Relaxed crystal structures

SbTe3 (Im-3m), relaxed in r2SCAN+rVV10:
{"group": "Im-3m", "cell": {"a": 6.306}, "sites": [["Sb", "2a", 0, 0, 0], ["Te", "6b", 0, 0.5, 0.5]]}

AgTe3 (Im-3m), relaxed in r2SCAN+rVV10:
{"group": "Im-3m", "cell": {"a": 6.074}, "sites": [["Ag", "2a", 0, 0, 0], ["Te", "6b", 0, 0.5, 0.5]]}

CuTe3 (Im-3m), relaxed in r2SCAN+rVV10:
{"group": "Im-3m", "cell": {"a": 5.951}, "sites": [["Cu", "2a", 0, 0, 0], ["Te", "6b", 0, 0.5, 0.5]]}

LiTe3 (Im-3m), relaxed in r2SCAN+rVV10:
{"group": "Im-3m", "cell": {"a": 6.099}, "sites": [["Li", "2a", 0, 0, 0], ["Te", "6b", 0, 0.5, 0.5]]}

InTe3 (Im-3m), relaxed in r2SCAN+rVV10:
{"group": "Im-3m", "cell": {"a": 6.275}, "sites": [["In", "2a", 0, 0, 0], ["Te", "6b", 0, 0.5, 0.5]]}

PdTe3 (R-3m), relaxed in r2SCAN+rVV10:
{"group": "R-3m", "cell": {"a": 4.044, "c": 21.766}, "sites": [["Pd", "3a", 0, 0, 0], ["Te", "3b", 0, 0, 0.5], ["Te", "6c", 0, 0, 0.2679]]}

CdTe3 (Im-3m), relaxed in r2SCAN:
{"group": "Im-3m", "cell": {"a": 6.231}, "sites": [["Cd", "2a", 0, 0, 0], ["Te", "6b", 0, 0.5, 0.5]]}

PdTe3 (Im-3m), relaxed in r2SCAN+rVV10:
{"group": "Im-3m", "cell": {"a": 5.915}, "sites": [["Pd", "2a", 0, 0, 0], ["Te", "6b", 0, 0.5, 0.5]]}

AgTe3 (I4/mmm), relaxed in r2SCAN:
{"group": "I4/mmm", "cell": {"a": 4.386, "c": 12.001}, "sites": [["Ag", "2a", 0, 0, 0], ["Te", "2b", 0, 0, 0.5], ["Te", "4e", 0, 0, 0.2479]]}

TlTe3 (Im-3m), relaxed in r2SCAN+rVV10:
{"group": "Im-3m", "cell": {"a": 6.343}, "sites": [["Tl", "2a", 0, 0, 0], ["Te", "6b", 0, 0.5, 0.5]]}

YTe3 (Cmcm), relaxed in r2SCAN:
{"group": "Cmcm", "cell": {"a": 4.301, "b": 26.308, "c": 4.372}, "sites": [["Y", "4c", 0, 0.1716, 0.25], ["Te", "4c", 0, 0.2935, 0.25], ["Te", "4c", 0, 0.5757, 0.25], ["Te", "4c", 0, 0.9244, 0.25]]}

LuTe3 (Cmcm), relaxed in r2SCAN:
{"group": "Cmcm", "cell": {"a": 4.247, "b": 25.917, "c": 4.362}, "sites": [["Lu", "4c", 0, 0.1723, 0.25], ["Te", "4c", 0, 0.2929, 0.25], ["Te", "4c", 0, 0.5766, 0.25], ["Te", "4c", 0, 0.9235, 0.25]]}

LuTe3 (Cmcm), relaxed in r2SCAN+rVV10:
{"group": "Cmcm", "cell": {"a": 4.223, "b": 25.356, "c": 4.346}, "sites": [["Lu", "4c", 0, 0.1709, 0.25], ["Te", "4c", 0, 0.2937, 0.25], ["Te", "4c", 0, 0.5737, 0.25], ["Te", "4c", 0, 0.9262, 0.25]]}
